Relaxed structures from a DFT study of tricarbonyl(1,3-cyclohexadiene)ruthenium adsorbed on Ru(0001), with a full layer of H in fcc hollows

They can include metastable forms and reference structures, such as a clean host or a free molecule. Learned potentials proposed many of the starting structures, and made any amorphous part.

A slab (C9H24O3Ru65), relaxed in r2SCAN+rVV10 with the first 32 atoms held:
101
Lattice="10.788 0 0 -5.394 9.3427 0 0 0 28" pbc="T T F"
Ru 0 1.557 5
Ru 2.697 1.557 5
Ru 5.394 1.557 5
Ru 8.091 1.557 5
Ru -1.349 3.893 5
Ru 1.349 3.893 5
Ru 4.045 3.893 5
Ru 6.743 3.893 5
Ru -2.697 6.229 5
Ru 0 6.229 5
Ru 2.697 6.229 5
Ru 5.394 6.229 5
Ru -4.045 8.564 5
Ru -1.349 8.564 5
Ru 1.349 8.564 5
Ru 4.045 8.564 5
Ru 1.349 0.779 7.126
Ru 4.045 0.779 7.126
Ru 6.743 0.779 7.126
Ru 9.44 0.779 7.126
Ru 0 3.114 7.126
Ru 2.697 3.114 7.126
Ru 5.394 3.114 7.126
Ru 8.091 3.114 7.126
Ru -1.349 5.45 7.126
Ru 1.349 5.45 7.126
Ru 4.045 5.45 7.126
Ru 6.743 5.45 7.126
Ru -2.697 7.786 7.126
Ru 0 7.786 7.126
Ru 2.697 7.786 7.126
Ru 5.394 7.786 7.126
Ru 0.005 1.555 9.232
Ru 2.701 1.555 9.233
Ru 5.399 1.555 9.23
Ru 8.097 1.555 9.232
Ru -1.343 3.89 9.232
Ru 1.354 3.89 9.233
Ru 4.051 3.889 9.232
Ru 6.747 3.89 9.234
Ru -2.692 6.226 9.232
Ru 0.005 6.225 9.232
Ru 2.702 6.226 9.232
Ru 5.399 6.226 9.229
Ru -4.041 8.561 9.233
Ru -1.343 8.562 9.233
Ru 1.354 8.561 9.232
Ru 4.051 8.562 9.233
Ru 1.356 0.775 11.335
Ru 4.052 0.775 11.338
Ru 6.748 0.777 11.335
Ru 9.449 0.777 11.34
Ru 0.008 3.11 11.338
Ru 2.704 3.11 11.338
Ru 5.401 3.11 11.338
Ru 8.1 3.11 11.335
Ru -1.341 5.447 11.335
Ru 1.355 5.446 11.338
Ru 4.053 5.445 11.336
Ru 6.75 5.446 11.337
Ru -2.689 7.781 11.338
Ru 0.007 7.779 11.338
Ru 2.704 7.779 11.335
Ru 5.404 7.781 11.338
H -1.332 2.333 12.372
H 1.357 2.34 12.372
H 4.053 2.329 12.376
H 6.753 2.332 12.374
H -2.692 4.67 12.364
H 0.011 4.662 12.374
H 2.708 4.667 12.373
H 5.404 4.664 12.374
H -4.036 7.005 12.377
H -1.337 7.003 12.375
H 1.358 7.002 12.376
H 4.061 6.998 12.368
H -2.677 9.334 12.37
H 0.007 9.335 12.369
H 2.706 9.341 12.354
H 5.395 9.325 12.366
H 6.917 0.642 14.336
H 3.272 8.139 14.312
O 1.274 0.656 14.893
O -1.864 3.926 14.947
C 2.922 8.573 15.243
C 7.343 0.257 15.256
C 0.205 0.824 15.273
C 9.06 2.844 15.306
Ru 9.243 1.073 16.007
C 7.089 0.836 16.541
H 4.364 7.608 16.505
C 3.504 8.271 16.515
H 6.473 1.73 16.551
H 2.131 7.176 17.732
C 2.611 8.161 17.733
H 0.544 8.847 17.75
C 1.553 9.275 17.747
C 9.768 1.548 17.773
H 3.225 8.201 18.635
H 7.028 0.53 18.656
O -0.76 1.779 18.864

A slab (C9H24O3Ru65), relaxed in r2SCAN+rVV10 with the first 32 atoms held:
101
Lattice="10.788 0 0 -5.394 9.3427 0 0 0 28" pbc="T T F"
Ru 0 1.557 5
Ru 2.697 1.557 5
Ru 5.394 1.557 5
Ru 8.091 1.557 5
Ru -1.349 3.893 5
Ru 1.349 3.893 5
Ru 4.045 3.893 5
Ru 6.743 3.893 5
Ru -2.697 6.229 5
Ru 0 6.229 5
Ru 2.697 6.229 5
Ru 5.394 6.229 5
Ru -4.045 8.564 5
Ru -1.349 8.564 5
Ru 1.349 8.564 5
Ru 4.045 8.564 5
Ru 1.349 0.779 7.126
Ru 4.045 0.779 7.126
Ru 6.743 0.779 7.126
Ru 9.44 0.779 7.126
Ru 0 3.114 7.126
Ru 2.697 3.114 7.126
Ru 5.394 3.114 7.126
Ru 8.091 3.114 7.126
Ru -1.349 5.45 7.126
Ru 1.349 5.45 7.126
Ru 4.045 5.45 7.126
Ru 6.743 5.45 7.126
Ru -2.697 7.786 7.126
Ru 0 7.786 7.126
Ru 2.697 7.786 7.126
Ru 5.394 7.786 7.126
Ru 0.005 1.554 9.233
Ru 2.702 1.554 9.233
Ru 5.399 1.554 9.234
Ru 8.096 1.554 9.231
Ru -1.343 3.891 9.232
Ru 1.353 3.89 9.231
Ru 4.051 3.89 9.232
Ru 6.747 3.89 9.232
Ru -2.692 6.225 9.233
Ru 0.006 6.226 9.232
Ru 2.702 6.226 9.232
Ru 5.399 6.226 9.233
Ru -4.041 8.562 9.233
Ru -1.343 8.561 9.229
Ru 1.354 8.562 9.232
Ru 4.051 8.56 9.233
Ru 1.356 0.773 11.339
Ru 4.053 0.774 11.337
Ru 6.75 0.774 11.339
Ru 9.447 0.772 11.338
Ru 0.01 3.111 11.337
Ru 2.704 3.11 11.337
Ru 5.402 3.111 11.335
Ru 8.096 3.108 11.336
Ru -1.34 5.444 11.335
Ru 1.357 5.445 11.338
Ru 4.053 5.444 11.34
Ru 6.748 5.445 11.341
Ru -2.69 7.784 11.337
Ru 0.009 7.784 11.336
Ru 2.705 7.782 11.338
Ru 5.401 7.782 11.335
H 0.009 0.002 12.373
H -1.335 2.325 12.364
H 1.358 2.33 12.375
H 4.046 2.324 12.362
H 6.759 2.328 12.374
H -2.689 4.663 12.363
H 0.011 4.665 12.375
H 2.71 4.667 12.376
H 5.397 4.675 12.373
H -4.02 7.002 12.365
H -1.337 7.01 12.363
H 1.357 7.001 12.373
H 4.047 6.994 12.369
H -2.69 9.334 12.377
H 0.013 9.339 12.376
H 2.71 9.336 12.376
H -1.755 5.892 14.327
H 8.695 3.374 14.371
O 4.897 2.88 14.913
O 5.477 7.407 14.9
C 5.638 3.67 15.29
C -2.069 3.955 15.287
C -1.881 5.357 15.262
C 5.998 6.456 15.273
Ru 6.885 4.929 16.012
C -2.023 6.011 16.529
H -2.046 7.096 16.508
H 8.107 2.366 16.591
C 8.417 3.406 16.573
H -0.624 3.358 17.801
C -1.591 3.874 17.783
C 6.166 5.041 17.77
C -1.389 5.397 17.758
H -0.321 5.643 17.767
H 8.672 3.569 18.691
H -1.816 5.857 18.651
O 5.813 5.096 18.858

A slab (C9H24O3Ru65), relaxed in r2SCAN+rVV10 with the first 32 atoms held:
101
Lattice="10.788 0 0 -5.394 9.3427 0 0 0 28" pbc="T T F"
Ru 0 1.557 5
Ru 2.697 1.557 5
Ru 5.394 1.557 5
Ru 8.091 1.557 5
Ru -1.349 3.893 5
Ru 1.349 3.893 5
Ru 4.045 3.893 5
Ru 6.743 3.893 5
Ru -2.697 6.229 5
Ru 0 6.229 5
Ru 2.697 6.229 5
Ru 5.394 6.229 5
Ru -4.045 8.564 5
Ru -1.349 8.564 5
Ru 1.349 8.564 5
Ru 4.045 8.564 5
Ru 1.349 0.779 7.126
Ru 4.045 0.779 7.126
Ru 6.743 0.779 7.126
Ru 9.44 0.779 7.126
Ru 0 3.114 7.126
Ru 2.697 3.114 7.126
Ru 5.394 3.114 7.126
Ru 8.091 3.114 7.126
Ru -1.349 5.45 7.126
Ru 1.349 5.45 7.126
Ru 4.045 5.45 7.126
Ru 6.743 5.45 7.126
Ru -2.697 7.786 7.126
Ru 0 7.786 7.126
Ru 2.697 7.786 7.126
Ru 5.394 7.786 7.126
Ru 0.005 1.554 9.234
Ru 2.702 1.554 9.232
Ru 5.399 1.555 9.232
Ru 8.096 1.554 9.232
Ru -1.344 3.89 9.229
Ru 1.353 3.89 9.233
Ru 4.051 3.89 9.231
Ru 6.748 3.89 9.232
Ru -2.692 6.226 9.234
Ru 0.005 6.226 9.233
Ru 2.702 6.226 9.233
Ru 5.399 6.226 9.232
Ru -4.04 8.562 9.232
Ru -1.344 8.562 9.233
Ru 1.353 8.562 9.233
Ru 4.05 8.562 9.23
Ru 1.357 0.774 11.335
Ru 4.053 0.775 11.339
Ru 6.75 0.774 11.338
Ru 9.447 0.774 11.339
Ru 0.007 3.111 11.337
Ru 2.705 3.111 11.336
Ru 5.4 3.111 11.338
Ru 8.099 3.109 11.336
Ru -1.339 5.445 11.338
Ru 1.356 5.447 11.338
Ru 4.052 5.443 11.337
Ru 6.749 5.444 11.336
Ru -2.689 7.785 11.34
Ru 0.008 7.782 11.335
Ru 2.702 7.782 11.337
Ru 5.4 7.784 11.335
H 5.402 0.005 12.37
H -1.338 2.327 12.375
H 1.355 2.338 12.36
H 4.054 2.326 12.376
H 6.753 2.331 12.373
H -2.682 4.662 12.368
H 0.009 4.67 12.377
H 2.708 4.667 12.375
H 5.403 4.666 12.376
H -4.037 7.006 12.358
H -1.348 6.989 12.365
H 1.366 6.999 12.372
H 4.05 7 12.365
H -5.386 9.337 12.375
H -2.677 9.34 12.374
H 2.705 9.336 12.376
H 7.266 5.733 14.318
H 5.401 7.461 14.342
O 1.77 1.515 14.939
O -0.252 7.802 14.904
C 6.889 6.143 15.248
C 1.992 0.45 15.304
C 5.851 7.104 15.262
C -1.331 7.904 15.28
Ru -3.095 8.042 16.012
H -2.397 5.274 16.511
C -3.299 5.88 16.521
C 5.56 7.665 16.546
H 4.887 8.517 16.556
H 6.191 4.698 17.738
C 6.606 5.712 17.739
H 4.498 6.263 17.758
C 5.478 6.756 17.753
C -2.603 8.554 17.777
H 7.216 5.792 18.641
H 5.521 7.359 18.662
O -2.361 8.804 18.869

A slab (C9H24O3Ru65), relaxed in r2SCAN+rVV10 with the first 32 atoms held:
101
Lattice="10.788 0 0 -5.394 9.3427 0 0 0 28" pbc="T T F"
Ru 0 1.557 5
Ru 2.697 1.557 5
Ru 5.394 1.557 5
Ru 8.091 1.557 5
Ru -1.349 3.893 5
Ru 1.349 3.893 5
Ru 4.045 3.893 5
Ru 6.743 3.893 5
Ru -2.697 6.229 5
Ru 0 6.229 5
Ru 2.697 6.229 5
Ru 5.394 6.229 5
Ru -4.045 8.564 5
Ru -1.349 8.564 5
Ru 1.349 8.564 5
Ru 4.045 8.564 5
Ru 1.349 0.779 7.126
Ru 4.045 0.779 7.126
Ru 6.743 0.779 7.126
Ru 9.44 0.779 7.126
Ru 0 3.114 7.126
Ru 2.697 3.114 7.126
Ru 5.394 3.114 7.126
Ru 8.091 3.114 7.126
Ru -1.349 5.45 7.126
Ru 1.349 5.45 7.126
Ru 4.045 5.45 7.126
Ru 6.743 5.45 7.126
Ru -2.697 7.786 7.126
Ru 0 7.786 7.126
Ru 2.697 7.786 7.126
Ru 5.394 7.786 7.126
Ru 0.005 1.554 9.234
Ru 2.702 1.554 9.233
Ru 5.399 1.555 9.232
Ru 8.097 1.554 9.23
Ru -1.343 3.89 9.229
Ru 1.353 3.89 9.233
Ru 4.051 3.89 9.231
Ru 6.747 3.889 9.232
Ru -2.692 6.226 9.233
Ru 0.005 6.226 9.232
Ru 2.702 6.226 9.233
Ru 5.4 6.225 9.231
Ru -4.04 8.562 9.233
Ru -1.344 8.561 9.234
Ru 1.353 8.562 9.233
Ru 4.05 8.561 9.232
Ru 1.358 0.774 11.335
Ru 4.052 0.775 11.339
Ru 6.751 0.774 11.337
Ru 9.447 0.774 11.338
Ru 0.008 3.11 11.337
Ru 2.705 3.11 11.337
Ru 5.401 3.11 11.338
Ru 8.1 3.105 11.335
Ru -1.337 5.445 11.336
Ru 1.356 5.447 11.338
Ru 4.053 5.444 11.337
Ru 6.748 5.445 11.334
Ru -2.688 7.783 11.342
Ru 0.008 7.78 11.335
Ru 2.703 7.782 11.338
Ru 5.401 7.783 11.337
H 5.404 0.005 12.366
H -1.337 2.327 12.376
H 1.358 2.342 12.366
H 4.055 2.327 12.376
H 6.754 2.332 12.374
H -2.68 4.658 12.355
H 0.008 4.669 12.377
H 2.709 4.667 12.374
H 5.404 4.665 12.375
H -4.035 7.004 12.366
H -1.346 6.988 12.368
H 1.366 7 12.374
H 4.052 7.003 12.368
H -2.675 9.337 12.375
H 2.704 9.335 12.376
H 5.396 9.329 12.37
H 7.627 5.426 14.327
H 5.458 6.749 14.369
O 1.165 1.079 14.897
O -0.34 8.049 14.908
C 1.579 0.081 15.282
C 7.186 5.753 15.262
C 5.978 6.491 15.284
C -1.421 7.963 15.282
Ru -3.179 7.774 16.014
H -1.948 5.199 16.51
C -2.951 5.616 16.529
C 5.595 6.988 16.57
H 4.768 7.691 16.587
H 6.807 4.205 17.759
C 7.015 5.282 17.755
H 4.841 5.409 17.795
C 5.705 6.084 17.78
C -2.799 8.394 17.773
H 7.607 5.481 18.651
H 5.638 6.687 18.688
O -2.615 8.703 18.86

A slab (C9H24O3Ru65), relaxed in r2SCAN+rVV10 with the first 32 atoms held:
101
Lattice="10.788 0 0 -5.394 9.3427 0 0 0 28" pbc="T T F"
Ru 0 1.557 5
Ru 2.697 1.557 5
Ru 5.394 1.557 5
Ru 8.091 1.557 5
Ru -1.349 3.893 5
Ru 1.349 3.893 5
Ru 4.045 3.893 5
Ru 6.743 3.893 5
Ru -2.697 6.229 5
Ru 0 6.229 5
Ru 2.697 6.229 5
Ru 5.394 6.229 5
Ru -4.045 8.564 5
Ru -1.349 8.564 5
Ru 1.349 8.564 5
Ru 4.045 8.564 5
Ru 1.349 0.779 7.126
Ru 4.045 0.779 7.126
Ru 6.743 0.779 7.126
Ru 9.44 0.779 7.126
Ru 0 3.114 7.126
Ru 2.697 3.114 7.126
Ru 5.394 3.114 7.126
Ru 8.091 3.114 7.126
Ru -1.349 5.45 7.126
Ru 1.349 5.45 7.126
Ru 4.045 5.45 7.126
Ru 6.743 5.45 7.126
Ru -2.697 7.786 7.126
Ru 0 7.786 7.126
Ru 2.697 7.786 7.126
Ru 5.394 7.786 7.126
Ru 2.687 1.537 9.235
Ru 8.098 1.555 9.228
Ru -1.344 3.888 9.229
Ru 1.352 3.88 9.229
Ru 4.052 3.894 9.225
Ru 6.747 3.89 9.214
Ru -2.695 6.237 9.245
Ru 0.007 6.226 9.221
Ru 2.7 6.227 9.233
Ru 5.395 6.219 9.221
Ru -4.035 8.584 9.235
Ru -1.355 8.569 9.242
Ru 1.353 8.558 9.222
Ru 4.057 8.568 9.226
Ru 0.031 1.541 9.25
Ru 5.386 1.551 9.251
Ru 6.752 0.78 11.321
Ru 9.417 0.764 11.321
Ru -0.001 3.141 11.322
Ru 2.71 3.133 11.322
Ru 5.407 3.125 11.331
Ru 8.09 3.114 11.325
Ru 4.051 5.445 11.338
Ru 6.736 5.432 11.325
Ru -1.344 5.452 11.328
Ru 1.347 5.45 11.33
Ru -2.694 7.778 11.33
Ru 0.011 7.77 11.316
Ru 2.696 7.785 11.331
Ru 5.383 7.764 11.32
Ru 4.046 0.776 11.36
Ru 1.328 0.787 11.932
H 9.422 2.347 12.339
H 4.077 2.385 12.344
H 6.702 6.979 12.331
H 0.051 9.324 12.304
H 8.081 -0.001 12.376
H 6.74 2.327 12.37
H 1.392 2.537 12.396
H -2.691 4.673 12.363
H -0.01 4.676 12.376
H 2.704 4.679 12.366
H 5.404 4.666 12.387
H -1.301 6.982 12.355
H 1.359 7.005 12.371
H 4.045 6.998 12.368
H 5.246 9.187 12.394
H -2.572 9.265 12.596
C 0.807 1.067 13.77
H -2.978 6.513 14.072
O -0.021 1.482 14.491
Ru 2.789 0.16 14.561
H 5.814 7.845 14.645
C -0.713 9.153 14.608
C 3.08 1.992 14.843
C -2.931 7.167 14.933
O 0.377 8.951 14.897
O 3.267 3.087 15.128
C -4.065 7.93 15.231
H -0.969 6.564 15.528
C -1.932 6.783 15.994
C -3.91 8.967 16.202
H 0.681 0.313 16.425
H -2.271 5.838 16.433
C -2.598 9.095 16.733
C -1.794 7.864 17.075
H -0.746 8.133 17.224
H 2.991 0.624 17.351
H -2.153 7.494 18.042

A slab (C9H24O3Ru65), relaxed in rev-vdW-DF2 with the first 32 atoms held:
101
Lattice="10.8452 0 0 -5.4226 9.3922 0 0 0 28.1484" pbc="T T F"
Ru 0 1.565 5.027
Ru 2.711 1.565 5.027
Ru 5.423 1.565 5.027
Ru 8.134 1.565 5.027
Ru -1.356 3.914 5.027
Ru 1.356 3.914 5.027
Ru 4.066 3.914 5.027
Ru 6.779 3.914 5.027
Ru -2.711 6.262 5.027
Ru 0 6.262 5.027
Ru 2.711 6.262 5.027
Ru 5.423 6.262 5.027
Ru -4.066 8.609 5.027
Ru -1.356 8.609 5.027
Ru 1.356 8.609 5.027
Ru 4.066 8.609 5.027
Ru 1.356 0.783 7.164
Ru 4.066 0.783 7.164
Ru 6.779 0.783 7.164
Ru 9.49 0.783 7.164
Ru 0 3.131 7.164
Ru 2.711 3.131 7.164
Ru 5.423 3.131 7.164
Ru 8.134 3.131 7.164
Ru -1.356 5.479 7.164
Ru 1.356 5.479 7.164
Ru 4.066 5.479 7.164
Ru 6.779 5.479 7.164
Ru -2.711 7.827 7.164
Ru 0 7.827 7.164
Ru 2.711 7.827 7.164
Ru 5.423 7.827 7.164
Ru 0.006 1.563 9.28
Ru 2.716 1.563 9.281
Ru 5.427 1.563 9.279
Ru 8.14 1.563 9.28
Ru -1.351 3.911 9.28
Ru 1.361 3.911 9.281
Ru 4.072 3.911 9.281
Ru 6.783 3.911 9.281
Ru -2.707 6.259 9.281
Ru 0.005 6.259 9.281
Ru 2.717 6.259 9.28
Ru 5.428 6.259 9.279
Ru -4.062 8.607 9.281
Ru -1.35 8.607 9.281
Ru 1.361 8.607 9.28
Ru 4.072 8.607 9.281
Ru 1.363 0.779 11.393
Ru 4.073 0.779 11.396
Ru 6.783 0.781 11.393
Ru 9.499 0.782 11.396
Ru 0.007 3.127 11.396
Ru 2.718 3.127 11.397
Ru 5.429 3.127 11.397
Ru 8.142 3.128 11.394
Ru -1.349 5.476 11.394
Ru 1.362 5.475 11.397
Ru 4.074 5.475 11.396
Ru 6.786 5.475 11.396
Ru -2.704 7.823 11.397
Ru 0.007 7.822 11.397
Ru 2.718 7.821 11.394
Ru 5.432 7.823 11.397
H -1.343 2.344 12.442
H 4.074 2.342 12.444
H 6.788 2.345 12.44
H 1.364 2.35 12.439
H -2.706 4.691 12.436
H 0.011 4.688 12.441
H 2.721 4.691 12.441
H 5.432 4.689 12.442
H -4.058 7.042 12.444
H -1.346 7.041 12.442
H 1.365 7.04 12.444
H 4.079 7.038 12.439
H -2.696 9.386 12.439
H 0.009 9.386 12.44
H 2.72 9.39 12.422
H 5.426 9.38 12.438
H 3.402 8.346 14.448
H 7.068 0.814 14.453
O 1.37 0.798 15.061
O -1.759 4.102 15.102
C 7.485 0.423 15.384
C 0.295 0.977 15.447
C 3.038 8.782 15.38
C -1.632 3.013 15.468
Ru 9.38 1.233 16.172
C 7.211 0.994 16.673
H 6.594 1.897 16.681
H 4.468 7.808 16.668
C 3.599 8.472 16.666
H 0.605 9.034 17.846
C 7.043 0.078 17.871
C -0.95 1.712 17.949
H 2.204 7.362 17.859
C 2.685 8.356 17.872
H 7.099 0.672 18.795
H 3.288 8.394 18.791
O -0.69 1.953 19.047

A slab (C9H24O3Ru65), relaxed in vdW-DF2 with the first 32 atoms held:
101
Lattice="11.1785 0 0 -5.5893 9.6809 0 0 0 29.0136" pbc="T T F"
Ru 0 1.613 5.181
Ru 2.795 1.613 5.181
Ru 5.589 1.613 5.181
Ru 8.384 1.613 5.181
Ru -1.398 4.034 5.181
Ru 1.398 4.034 5.181
Ru 4.191 4.034 5.181
Ru 6.987 4.034 5.181
Ru -2.795 6.455 5.181
Ru 0 6.455 5.181
Ru 2.795 6.455 5.181
Ru 5.589 6.455 5.181
Ru -4.191 8.874 5.181
Ru -1.398 8.874 5.181
Ru 1.398 8.874 5.181
Ru 4.191 8.874 5.181
Ru 1.398 0.807 7.384
Ru 4.191 0.807 7.384
Ru 6.987 0.807 7.384
Ru 9.782 0.807 7.384
Ru 0 3.227 7.384
Ru 2.795 3.227 7.384
Ru 5.589 3.227 7.384
Ru 8.384 3.227 7.384
Ru -1.398 5.647 7.384
Ru 1.398 5.647 7.384
Ru 4.191 5.647 7.384
Ru 6.987 5.647 7.384
Ru -2.795 8.068 7.384
Ru 0 8.068 7.384
Ru 2.795 8.068 7.384
Ru 5.589 8.068 7.384
Ru 0.006 1.61 9.567
Ru 2.8 1.611 9.567
Ru 5.594 1.611 9.565
Ru 8.39 1.611 9.565
Ru -1.392 4.031 9.566
Ru 1.403 4.031 9.566
Ru 4.198 4.03 9.566
Ru 6.992 4.031 9.567
Ru 2.8 6.45 9.565
Ru -2.789 6.451 9.567
Ru 0.006 6.451 9.566
Ru 5.595 6.45 9.564
Ru -4.186 8.871 9.566
Ru -1.392 8.871 9.567
Ru 1.403 8.871 9.564
Ru 4.197 8.871 9.565
Ru 1.404 0.803 11.744
Ru 4.197 0.803 11.748
Ru 6.992 0.805 11.746
Ru 9.788 0.805 11.748
Ru 0.006 3.223 11.749
Ru 2.8 3.223 11.748
Ru 5.595 3.223 11.748
Ru 8.391 3.223 11.743
Ru -1.391 5.643 11.748
Ru 1.403 5.643 11.748
Ru 4.2 5.641 11.746
Ru 6.993 5.644 11.748
Ru -2.789 8.065 11.748
Ru 0.006 8.062 11.747
Ru 2.8 8.063 11.742
Ru 5.598 8.063 11.746
H -1.382 2.415 12.77
H 1.402 2.423 12.768
H 4.196 2.416 12.771
H 6.988 2.411 12.768
H -2.789 4.844 12.765
H 0.005 4.835 12.772
H 2.802 4.839 12.77
H 5.596 4.835 12.772
H -4.187 7.261 12.773
H -1.39 7.258 12.77
H 1.404 7.257 12.769
H 4.201 7.257 12.763
H -2.783 9.676 12.77
H 0.008 9.678 12.769
H 2.799 9.679 12.763
H 5.588 9.668 12.761
H 3.536 7.97 14.94
H 1.437 9.403 14.997
O 0.977 0.808 15.469
O 8.302 3.409 15.476
C -0.104 0.788 15.877
C 8.689 2.403 15.892
C 3.119 8.314 15.878
C 1.943 9.115 15.91
Ru 9.272 0.686 16.656
H 4.75 7.64 17.113
C 3.775 8.116 17.141
H 6.36 0.677 17.223
C 1.568 9.622 17.201
H 2.667 6.763 18.392
C 2.937 7.826 18.387
H 0.759 8.066 18.444
C 1.651 8.704 18.422
C 9.72 1.302 18.466
H 3.542 7.995 19.28
H 1.622 9.306 19.332
O 9.946 1.608 19.556
